Relaxed structures from a DFT study of Ag at the Σ5 (001) twist grain boundary in fcc Rh

They can include metastable forms and reference structures, such as a clean host or a free molecule. Learned potentials proposed many of the starting structures, and made any amorphous part.

A periodic cell (AgRh149), relaxed in r2SCAN with the first 20 atoms held:
150
Lattice="6.0093 6.0093 0 -6.0093 6.0093 0 -1.7949 2.9904 29.013" pbc="T T T"
Rh 1.199 3.612 0.053
Rh 1.199 9.621 0.053
Rh -1.803 6.61 1.849
Rh 4.206 6.611 1.849
Rh 0.623 1.818 2.097
Rh -0.586 4.186 2.097
Rh -4.228 5.393 2.096
Rh 1.781 5.392 2.096
Rh 0.623 7.827 2.097
Rh -3.02 9.035 2.098
Rh 2.989 9.035 2.098
Rh -0.586 10.195 2.097
Rh -1.814 4.178 28.816
Rh -4.18 5.386 28.814
Rh -3.021 7.82 28.818
Rh 2.988 7.82 28.818
Rh -5.389 9.029 28.817
Rh 0.62 9.029 28.817
Rh -1.814 10.187 28.816
Rh -4.18 11.394 28.814
Rh -1.2 2.39 3.911
Rh -2.395 4.821 3.913
Rh 3.615 4.82 3.913
Rh -0.006 6.011 3.914
Rh -3.589 7.206 3.913
Rh 2.421 7.205 3.913
Rh -1.201 8.399 3.911
Rh -0.006 12.021 3.914
Rh 1.209 3.606 3.951
Rh 1.208 9.614 3.951
Rh 0.611 1.794 5.823
Rh -0.597 4.208 5.823
Rh -4.192 5.414 5.828
Rh 1.818 5.414 5.828
Rh -1.792 6.608 5.823
Rh 4.22 6.607 5.822
Rh 0.611 7.802 5.823
Rh -2.986 9.01 5.823
Rh 3.024 9.01 5.821
Rh -0.597 10.216 5.823
Rh -1.178 2.402 7.719
Rh 1.212 3.604 7.726
Rh -2.394 4.8 7.721
Rh 0.017 6.007 7.721
Rh -3.584 7.215 7.723
Rh 2.43 7.215 7.72
Rh -1.18 8.411 7.719
Rh 1.214 9.61 7.723
Rh -2.393 10.81 7.722
Rh 0.017 12.016 7.721
Rh -0.58 4.209 9.623
Rh -4.184 5.405 9.622
Rh 1.825 5.409 9.62
Rh -1.784 6.595 9.614
Rh 4.227 6.605 9.616
Rh -5.38 7.807 9.623
Rh 0.633 7.807 9.618
Rh -2.99 9.013 9.621
Rh 3.019 9.012 9.624
Rh -0.576 10.224 9.619
Rh -1.173 2.398 11.504
Rh 1.23 3.618 11.535
Rh -2.387 4.805 11.537
Rh 0.037 6.002 11.531
Rh -3.585 7.181 11.526
Rh 2.428 7.203 11.531
Rh -1.16 8.4 11.475
Rh 1.233 9.63 11.537
Rh -2.384 10.827 11.526
Rh 0.037 12.014 11.538
Rh -2.921 8.965 13.262
Rh -0.583 4.182 13.353
Rh -1.748 6.617 13.37
Rh 4.25 6.624 13.363
Rh -5.379 7.836 13.361
Rh 0.612 7.841 13.35
Rh 3.048 8.993 13.363
Rh -0.603 10.197 13.353
Rh 1.825 5.437 13.546
Rh -4.184 5.399 13.597
Rh -1.209 2.41 15.411
Rh -1.168 8.389 15.406
Ag -3.699 9.62 15.576
Rh -0.077 4.87 15.652
Rh -2.469 6.005 15.666
Rh -4.84 7.139 15.661
Rh 1.211 7.183 15.658
Rh 2.357 9.627 15.652
Rh -0.02 10.821 15.665
Rh -2.429 12.039 15.665
Rh -1.83 4.198 17.48
Rh -4.239 5.394 17.528
Rh 1.767 5.42 17.535
Rh -0.633 6.633 17.479
Rh -3.023 7.801 17.505
Rh 2.996 7.816 17.483
Rh -5.479 9.004 17.511
Rh 0.565 9.002 17.481
Rh -1.808 10.204 17.497
Rh -0.629 12.626 17.487
Rh -1.232 2.398 19.401
Rh -0.029 4.802 19.392
Rh -2.417 6.007 19.395
Rh -4.832 7.219 19.397
Rh 1.175 7.217 19.397
Rh -1.227 8.413 19.396
Rh -3.627 9.605 19.384
Rh 2.385 9.6 19.4
Rh -0.024 10.811 19.404
Rh -2.421 12.012 19.394
Rh -1.828 4.209 21.29
Rh -4.232 5.404 21.29
Rh 1.785 5.406 21.297
Rh -0.613 6.606 21.298
Rh -3.022 7.802 21.292
Rh 2.993 7.803 21.29
Rh -5.428 9.017 21.293
Rh 0.584 9.007 21.291
Rh -1.826 10.211 21.293
Rh -0.613 12.617 21.3
Rh -0.008 4.803 23.192
Rh -2.416 5.999 23.193
Rh -4.82 7.213 23.193
Rh 1.188 7.212 23.195
Rh -7.229 8.408 23.191
Rh -1.221 8.408 23.189
Rh -3.618 9.61 23.191
Rh 2.391 9.61 23.19
Rh -0.008 10.812 23.195
Rh -2.416 12.009 23.194
Rh -1.802 4.203 25.089
Rh -4.216 5.411 25.089
Rh -0.609 6.605 25.09
Rh -3.011 7.799 25.087
Rh 2.999 7.8 25.088
Rh -5.424 9.007 25.089
Rh 0.586 9.006 25.089
Rh -1.801 10.21 25.089
Rh -4.215 11.42 25.089
Rh -0.609 12.614 25.089
Rh -0.005 4.815 27.002
Rh -2.392 6.007 26.999
Rh -4.822 7.201 27.001
Rh 1.186 7.201 27
Rh -7.209 8.393 27.001
Rh -1.2 8.394 27.002
Rh -3.607 9.608 26.963
Rh 2.403 9.608 26.963
Rh -0.005 10.825 27.001
Rh -2.393 12.016 27

A periodic cell (AgRh149), relaxed in r2SCAN with the first 20 atoms held:
150
Lattice="6.0093 6.0093 0 -6.0093 6.0093 0 -1.7949 2.9904 29.013" pbc="T T T"
Rh 1.199 3.612 0.053
Rh 1.199 9.621 0.053
Rh -1.803 6.61 1.849
Rh 4.206 6.611 1.849
Rh 0.623 1.818 2.097
Rh -0.586 4.186 2.097
Rh -4.228 5.393 2.096
Rh 1.781 5.392 2.096
Rh 0.623 7.827 2.097
Rh -3.02 9.035 2.098
Rh 2.989 9.035 2.098
Rh -0.586 10.195 2.097
Rh -1.814 4.178 28.816
Rh -4.18 5.386 28.814
Rh -3.021 7.82 28.818
Rh 2.988 7.82 28.818
Rh -5.389 9.029 28.817
Rh 0.62 9.029 28.817
Rh -1.814 10.187 28.816
Rh -4.18 11.394 28.814
Rh -1.206 2.392 3.912
Rh -2.401 4.823 3.913
Rh 3.609 4.822 3.915
Rh -0.014 6.013 3.915
Rh -3.596 7.208 3.915
Rh 2.414 7.206 3.913
Rh -1.207 8.4 3.911
Rh -0.013 12.021 3.913
Rh 1.203 3.608 3.951
Rh 1.202 9.615 3.953
Rh 0.596 1.792 5.825
Rh -0.606 4.208 5.827
Rh -4.205 5.417 5.826
Rh 1.804 5.418 5.826
Rh -1.802 6.611 5.825
Rh 4.202 6.613 5.827
Rh 0.597 7.807 5.825
Rh -2.998 9.011 5.824
Rh 3.013 9.017 5.825
Rh -0.611 10.218 5.825
Rh -1.198 2.405 7.722
Rh 1.19 3.609 7.724
Rh -2.414 4.799 7.72
Rh -0.001 6.01 7.724
Rh -3.602 7.217 7.724
Rh 2.412 7.217 7.721
Rh -1.198 8.414 7.738
Rh 1.195 9.618 7.727
Rh -2.414 10.814 7.723
Rh -0.001 12.024 7.721
Rh -0.595 4.211 9.63
Rh -4.21 5.411 9.632
Rh 1.8 5.411 9.632
Rh -1.818 6.568 9.594
Rh 4.194 6.609 9.625
Rh -5.408 7.805 9.63
Rh 0.642 7.803 9.598
Rh -3.051 9.028 9.599
Rh 2.999 9.026 9.63
Rh -0.594 10.261 9.599
Ag -1.205 8.414 11.45
Rh -1.206 2.405 11.505
Rh 1.216 3.597 11.548
Rh -2.393 4.827 11.545
Rh 2.385 7.223 11.545
Rh -0.014 12.006 11.546
Rh 0.036 5.973 11.556
Rh -3.649 7.174 11.556
Rh 1.239 9.655 11.558
Rh -2.442 10.86 11.555
Rh -0.616 4.185 13.374
Rh -1.783 6.628 13.389
Rh 4.213 6.638 13.373
Rh -5.436 7.828 13.374
Rh 0.582 7.84 13.389
Rh -2.99 8.991 13.387
Rh 3.028 9.004 13.371
Rh -0.628 10.204 13.389
Rh -4.208 5.41 13.615
Rh 1.8 5.41 13.615
Rh -1.201 2.397 15.42
Rh -1.2 8.406 15.418
Rh 0.016 4.82 15.668
Rh -2.42 5.973 15.665
Rh -4.784 7.189 15.662
Rh 1.234 7.183 15.661
Rh -3.634 9.627 15.663
Rh 2.384 9.622 15.665
Rh 0.022 10.837 15.667
Rh -2.414 11.991 15.666
Rh -1.798 4.184 17.485
Rh -4.204 5.401 17.519
Rh 1.805 5.401 17.519
Rh -0.601 6.616 17.481
Rh -2.989 7.808 17.483
Rh 3.02 7.808 17.485
Rh -5.419 9.002 17.486
Rh 0.59 9.003 17.483
Rh -1.799 10.194 17.482
Rh -0.602 12.626 17.485
Rh -1.198 2.396 19.399
Rh -0.005 4.799 19.394
Rh -2.392 6.005 19.394
Rh -4.807 7.21 19.396
Rh 1.201 7.212 19.396
Rh -1.198 8.405 19.394
Rh -3.6 9.598 19.394
Rh 2.408 9.601 19.395
Rh -0.008 10.807 19.394
Rh -2.395 12.014 19.394
Rh -1.806 4.2 21.291
Rh -4.204 5.402 21.293
Rh 1.805 5.402 21.293
Rh -0.591 6.604 21.296
Rh -3.001 7.798 21.291
Rh 3.008 7.799 21.291
Rh -5.407 9.012 21.291
Rh 0.602 9.013 21.291
Rh -1.807 10.208 21.291
Rh -0.592 12.612 21.295
Rh 0.008 4.8 23.192
Rh -2.4 5.997 23.192
Rh -4.805 7.21 23.192
Rh 1.204 7.21 23.192
Rh -7.215 8.406 23.188
Rh -1.205 8.405 23.189
Rh -3.603 9.607 23.189
Rh 2.406 9.607 23.189
Rh 0.009 10.809 23.192
Rh -2.4 12.006 23.192
Rh -1.791 4.2 25.088
Rh -4.205 5.409 25.088
Rh -0.599 6.603 25.086
Rh -3 7.798 25.087
Rh 3.01 7.798 25.087
Rh -5.413 9.004 25.088
Rh 0.597 9.004 25.089
Rh -1.79 10.21 25.089
Rh -4.206 11.419 25.088
Rh -0.599 12.613 25.086
Rh 0 4.814 27.001
Rh -2.387 6.006 26.999
Rh -4.817 7.2 27
Rh 1.192 7.2 27
Rh -7.204 8.392 27.002
Rh -1.194 8.392 27.001
Rh -3.602 9.607 26.962
Rh 2.407 9.607 26.962
Rh 0 10.824 27.001
Rh -2.387 12.016 26.999

A slab (AgRh149), relaxed in r2SCAN with the first 20 atoms held:
150
Lattice="6.0093 6.0093 0 -6.0093 6.0093 0 0 0 39.71" pbc="T T F"
Rh 0.605 3.029 19.661
Rh -1.831 4.188 19.656
Rh 4.178 4.187 19.656
Rh -4.195 5.39 19.652
Rh 1.814 5.39 19.652
Rh -3.036 7.826 19.664
Rh 2.973 7.825 19.664
Rh 0.605 9.038 19.661
Rh -0.605 6.606 19.913
Rh 5.404 6.606 19.913
Rh -3.582 3.59 21.702
Rh 2.427 3.589 21.702
Rh -1.147 4.804 21.945
Rh -2.357 7.175 21.948
Rh 3.652 7.175 21.948
Rh -1.147 10.813 21.945
Rh 0.012 2.368 21.956
Rh -4.791 6.016 21.954
Rh 1.218 6.016 21.954
Rh 0.012 8.377 21.956
Ag -1.212 8.413 6.116
Rh 1.198 1.22 6.506
Rh -1.212 2.403 6.507
Rh 2.337 3.63 6.49
Rh -0.026 4.812 6.507
Rh -2.438 5.948 6.485
Rh 3.612 6.004 6.507
Rh 1.248 7.185 6.49
Rh 2.387 9.596 6.506
Rh 0.015 10.878 6.485
Rh 0.593 3.009 8.329
Rh -1.819 4.209 8.329
Rh -4.217 5.408 8.323
Rh 1.793 5.408 8.326
Rh -0.62 6.62 8.3
Rh 5.405 6.608 8.329
Rh -3.002 7.817 8.299
Rh 2.992 7.807 8.329
Rh 0.579 9.009 8.298
Rh -1.804 10.206 8.299
Rh 1.194 1.198 10.222
Rh -1.211 2.403 10.219
Rh 2.404 3.603 10.215
Rh -0.01 4.809 10.221
Rh -2.412 6.02 10.218
Rh 3.595 6.008 10.221
Rh 1.181 7.212 10.217
Rh -1.211 8.413 10.205
Rh 2.391 9.617 10.22
Rh -0.013 10.807 10.218
Rh -0.602 0.603 12.125
Rh 0.588 3.014 12.12
Rh -1.822 4.204 12.121
Rh 4.2 4.207 12.128
Rh -4.217 5.409 12.128
Rh 1.793 5.409 12.127
Rh -0.614 6.609 12.132
Rh -3.015 7.814 12.127
Rh 2.997 7.801 12.12
Rh 0.59 9.011 12.128
Rh 1.192 1.21 14.025
Rh -1.218 2.403 14.023
Rh 2.392 3.607 14.021
Rh -0.007 4.808 14.025
Rh -2.416 6.001 14.025
Rh 3.598 6.002 14.025
Rh 1.193 7.215 14.024
Rh -1.218 8.412 14.027
Rh 2.394 9.612 14.022
Rh -0.003 10.818 14.025
Rh 0.581 3.003 15.923
Rh -1.806 4.206 15.923
Rh 4.205 4.208 15.922
Rh -4.218 5.416 15.927
Rh 1.791 5.416 15.927
Rh -0.613 6.61 15.922
Rh 5.399 6.612 15.922
Rh -3.013 7.805 15.923
Rh 2.998 7.803 15.924
Rh 0.583 9.01 15.923
Rh 1.179 1.198 17.841
Rh -1.208 2.391 17.84
Rh 2.393 3.602 17.8
Rh -0.014 4.82 17.836
Rh -2.399 6.014 17.839
Rh 3.609 6.013 17.838
Rh 1.179 7.208 17.842
Rh -1.208 8.4 17.84
Rh 2.393 9.613 17.8
Rh -0.015 10.828 17.838
Rh -0.57 0.582 23.809
Rh -1.785 2.991 23.771
Rh 0.644 4.186 23.771
Rh -2.976 5.38 23.77
Rh 3.033 5.38 23.77
Rh -0.57 6.591 23.809
Rh -4.171 7.808 23.774
Rh 1.838 7.808 23.774
Rh -1.785 9.001 23.771
Rh 0.644 10.195 23.771
Rh 0.032 2.394 25.685
Rh -3.574 3.589 25.686
Rh 2.436 3.589 25.686
Rh -1.173 4.783 25.685
Rh -4.768 5.99 25.685
Rh 1.241 5.99 25.685
Rh -2.379 7.196 25.685
Rh 3.63 7.196 25.685
Rh 0.032 8.404 25.685
Rh -1.172 10.792 25.684
Rh -0.569 0.584 27.584
Rh -1.771 2.982 27.58
Rh 0.633 4.195 27.581
Rh -2.968 5.391 27.581
Rh 3.041 5.391 27.581
Rh -0.569 6.593 27.584
Rh -4.181 7.795 27.581
Rh 1.828 7.795 27.581
Rh -1.772 8.991 27.58
Rh 0.632 10.205 27.581
Rh 0.031 2.387 29.492
Rh -3.574 3.588 29.488
Rh 2.435 3.588 29.488
Rh -1.171 4.79 29.493
Rh -4.775 5.992 29.493
Rh 1.234 5.992 29.493
Rh -2.373 7.194 29.493
Rh 3.636 7.194 29.493
Rh 0.031 8.396 29.493
Rh -1.171 10.799 29.493
Rh -0.569 0.584 31.398
Rh -1.771 2.989 31.396
Rh 0.632 4.188 31.396
Rh -2.974 5.391 31.397
Rh 3.035 5.391 31.397
Rh -0.569 6.593 31.398
Rh -4.174 7.795 31.397
Rh 1.835 7.795 31.397
Rh -1.771 8.998 31.396
Rh 0.632 10.197 31.396
Rh 0.032 2.387 33.218
Rh -3.574 3.588 33.219
Rh 2.435 3.588 33.219
Rh -1.17 4.79 33.218
Rh -4.776 5.992 33.218
Rh 1.233 5.992 33.218
Rh -2.372 7.194 33.218
Rh 3.638 7.194 33.218
Rh 0.032 8.396 33.218
Rh -1.17 10.8 33.218

A slab (AgRh150), relaxed in r2SCAN with the first 20 atoms held:
151
Lattice="6.0093 6.0093 0 -6.0093 6.0093 0 0 0 39.71" pbc="T T F"
Rh 0.605 3.029 19.661
Rh -1.831 4.188 19.656
Rh 4.178 4.187 19.656
Rh -4.195 5.39 19.652
Rh 1.814 5.39 19.652
Rh -3.036 7.826 19.664
Rh 2.973 7.825 19.664
Rh 0.605 9.038 19.661
Rh -0.605 6.606 19.913
Rh 5.404 6.606 19.913
Rh -3.582 3.59 21.702
Rh 2.427 3.589 21.702
Rh -1.147 4.804 21.945
Rh -2.357 7.175 21.948
Rh 3.652 7.175 21.948
Rh -1.147 10.813 21.945
Rh 0.012 2.368 21.956
Rh -4.791 6.016 21.954
Rh 1.218 6.016 21.954
Rh 0.012 8.377 21.956
Rh 1.191 1.201 6.488
Rh -1.212 2.403 6.488
Rh 2.394 3.605 6.489
Rh -0.01 4.807 6.488
Rh -2.413 6.009 6.488
Rh 3.596 6.009 6.488
Rh 1.191 7.21 6.488
Rh -1.212 8.412 6.488
Rh 2.394 9.614 6.489
Rh -0.01 10.816 6.488
Rh 0.591 3.004 8.31
Rh -1.813 4.206 8.309
Rh 4.196 4.206 8.309
Rh -4.217 5.408 8.31
Rh 1.793 5.408 8.31
Rh -0.611 6.61 8.31
Rh 5.398 6.61 8.31
Rh -3.015 7.812 8.31
Rh 2.995 7.812 8.31
Rh 0.591 9.013 8.31
Rh 1.191 1.2 10.217
Rh -1.211 2.403 10.217
Rh 2.394 3.605 10.215
Rh -0.011 4.807 10.217
Rh -2.413 6.01 10.217
Rh 3.596 6.01 10.217
Rh 1.191 7.209 10.217
Rh -1.211 8.413 10.217
Rh 2.394 9.614 10.215
Rh -0.011 10.816 10.217
Rh 0.59 3.004 12.125
Rh -1.812 4.206 12.125
Rh 4.197 4.206 12.125
Rh -4.217 5.409 12.125
Rh 1.793 5.409 12.125
Rh -0.611 6.61 12.129
Rh 5.398 6.61 12.129
Rh -3.015 7.811 12.125
Rh 2.995 7.811 12.125
Rh 0.59 9.014 12.125
Rh 1.192 1.207 14.024
Rh -1.218 2.403 14.024
Rh 2.393 3.605 14.021
Rh -0.004 4.808 14.024
Rh -2.414 6.002 14.024
Rh 3.595 6.002 14.024
Rh 1.192 7.217 14.024
Rh -1.218 8.412 14.024
Rh 2.393 9.614 14.021
Rh -0.004 10.817 14.024
Rh 0.582 3.001 15.922
Rh -1.805 4.207 15.922
Rh 4.204 4.207 15.921
Rh -4.218 5.416 15.923
Rh 1.791 5.416 15.923
Rh -0.612 6.61 15.921
Rh 5.398 6.61 15.922
Rh -3.013 7.804 15.923
Rh 2.997 7.804 15.923
Rh 0.582 9.011 15.922
Rh 1.179 1.198 17.841
Rh -1.208 2.391 17.84
Rh 2.392 3.603 17.8
Rh -0.014 4.819 17.837
Rh -2.4 6.013 17.839
Rh 3.609 6.013 17.839
Rh 1.179 7.207 17.841
Rh -1.208 8.4 17.84
Rh 2.393 9.613 17.8
Rh -0.014 10.829 17.837
Rh -0.57 0.582 23.81
Rh -1.784 2.991 23.771
Rh 0.644 4.186 23.771
Rh -2.977 5.379 23.77
Rh 3.033 5.38 23.77
Rh -0.571 6.592 23.809
Rh -4.171 7.808 23.774
Rh 1.838 7.809 23.774
Rh -1.784 9.001 23.771
Rh 0.644 10.196 23.773
Rh 0.032 2.395 25.684
Rh -3.573 3.589 25.686
Rh 2.435 3.588 25.685
Rh -1.172 4.784 25.684
Rh -4.769 5.991 25.685
Rh 1.241 5.99 25.684
Rh -2.379 7.196 25.687
Rh 3.63 7.196 25.687
Rh 0.032 8.403 25.685
Rh -1.174 10.792 25.685
Rh -0.571 0.585 27.583
Rh -1.77 2.981 27.581
Rh 0.632 4.195 27.582
Rh -2.967 5.392 27.581
Rh 3.04 5.392 27.582
Rh -0.57 6.592 27.585
Rh -4.181 7.797 27.582
Rh 1.829 7.794 27.58
Rh -1.773 8.99 27.581
Rh 0.632 10.205 27.583
Rh 0.032 2.391 29.497
Rh -3.573 3.594 29.482
Rh 2.432 3.589 29.492
Rh -1.167 4.789 29.497
Rh -4.781 5.994 29.487
Rh 1.233 5.989 29.497
Rh -2.374 7.194 29.492
Rh 3.636 7.194 29.491
Rh 0.037 8.395 29.486
Rh -1.173 10.794 29.486
Rh -0.567 0.587 31.398
Rh -1.776 2.986 31.398
Rh 0.632 4.188 31.416
Rh -2.972 5.388 31.397
Rh 3.039 5.394 31.398
Rh -0.573 6.598 31.4
Rh -4.171 7.791 31.399
Rh 1.832 7.792 31.397
Rh -1.775 9.002 31.396
Rh 0.632 10.198 31.391
Rh 0.021 2.355 33.223
Rh -3.583 3.59 33.22
Rh 2.467 3.579 33.224
Rh -1.202 4.801 33.224
Rh -4.778 5.983 33.219
Rh 1.243 6.024 33.224
Rh -2.372 7.195 33.221
Rh 3.637 7.194 33.22
Rh 0.032 8.405 33.219
Rh -1.162 10.799 33.219
Ag 0.633 4.19 35.171
